Relaxed crystal structures

Tm3CdN (Pm-3m), relaxed in r2SCAN:
{"group": "Pm-3m", "cell": {"a": 4.716}, "sites": [["Tm", "3c", 0, 0.5, 0.5], ["Cd", "1a", 0, 0, 0], ["N", "1b", 0.5, 0.5, 0.5]]}

Zr3CuN (Cmcm), relaxed in r2SCAN:
{"group": "Cmcm", "cell": {"a": 3.329, "b": 11.232, "c": 8.865}, "sites": [["Zr", "4c", 0, 0.0581, 0.25], ["Zr", "8f", 0, 0.3716, 0.0549], ["Cu", "4c", 0, 0.7508, 0.25], ["N", "4a", 0, 0, 0]]}

Zr3CdN (Pm-3m), relaxed in r2SCAN:
{"group": "Pm-3m", "cell": {"a": 4.498}, "sites": [["Zr", "3c", 0, 0.5, 0.5], ["Cd", "1a", 0, 0, 0], ["N", "1b", 0.5, 0.5, 0.5]]}

Y3AgN (Imma), relaxed in r2SCAN:
{"group": "Imma", "cell": {"a": 6.811, "b": 9.425, "c": 6.737}, "sites": [["Y", "4e", 0, 0.25, 0.0837], ["Y", "8g", 0.25, 0.5438, 0.25], ["Ag", "4e", 0, 0.25, 0.5104], ["N", "4a", 0, 0, 0]]}

Zr3AgN (Cmcm), relaxed in r2SCAN:
{"group": "Cmcm", "cell": {"a": 3.342, "b": 11.715, "c": 9.057}, "sites": [["Zr", "4c", 0, 0.0468, 0.25], ["Zr", "8f", 0, 0.3773, 0.048], ["Ag", "4c", 0, 0.7494, 0.25], ["N", "4a", 0, 0, 0]]}

Ca3AsN (Pnma), relaxed in r2SCAN:
{"group": "Pnma", "cell": {"a": 6.696, "b": 9.493, "c": 6.697}, "sites": [["Ca", "4c", 0.0066, 0.25, 0.0409], ["Ca", "8d", 0.2189, 0.0211, 0.7189], ["As", "4c", 0.4829, 0.25, -0.0019], ["N", "4a", 0, 0, 0]]}

Sc3AgN (C2/c), relaxed in r2SCAN:
{"group": "C2/c", "cell": {"a": 10.83, "b": 6.209, "c": 6.2, "beta": 124.68}, "sites": [["Sc", "4e", 0, 0.7273, 0.25], ["Sc", "8f", 0.2388, 0.0445, 0.2834], ["Ag", "4e", 0, 0.2538, 0.25], ["N", "4c", 0.25, 0.25, 0]]}

Sc3ZnN (R-3c), relaxed in r2SCAN:
{"group": "R-3c", "cell": {"a": 6.18, "c": 15.176}, "sites": [["Sc", "18e", 0.4536, 0, 0.25], ["Zn", "6a", 0, 0, 0.25], ["N", "6b", 0, 0, 0]]}

Y3CdN (Imma), relaxed in r2SCAN:
{"group": "Imma", "cell": {"a": 6.832, "b": 9.606, "c": 6.799}, "sites": [["Y", "4e", 0, 0.25, 0.0528], ["Y", "8g", 0.25, 0.5264, 0.25], ["Cd", "4e", 0, 0.25, 0.5032], ["N", "4a", 0, 0, 0]]}

Y3AgN (Pm-3m), relaxed in r2SCAN:
{"group": "Pm-3m", "cell": {"a": 4.792}, "sites": [["Y", "3c", 0, 0.5, 0.5], ["Ag", "1a", 0, 0, 0], ["N", "1b", 0.5, 0.5, 0.5]]}
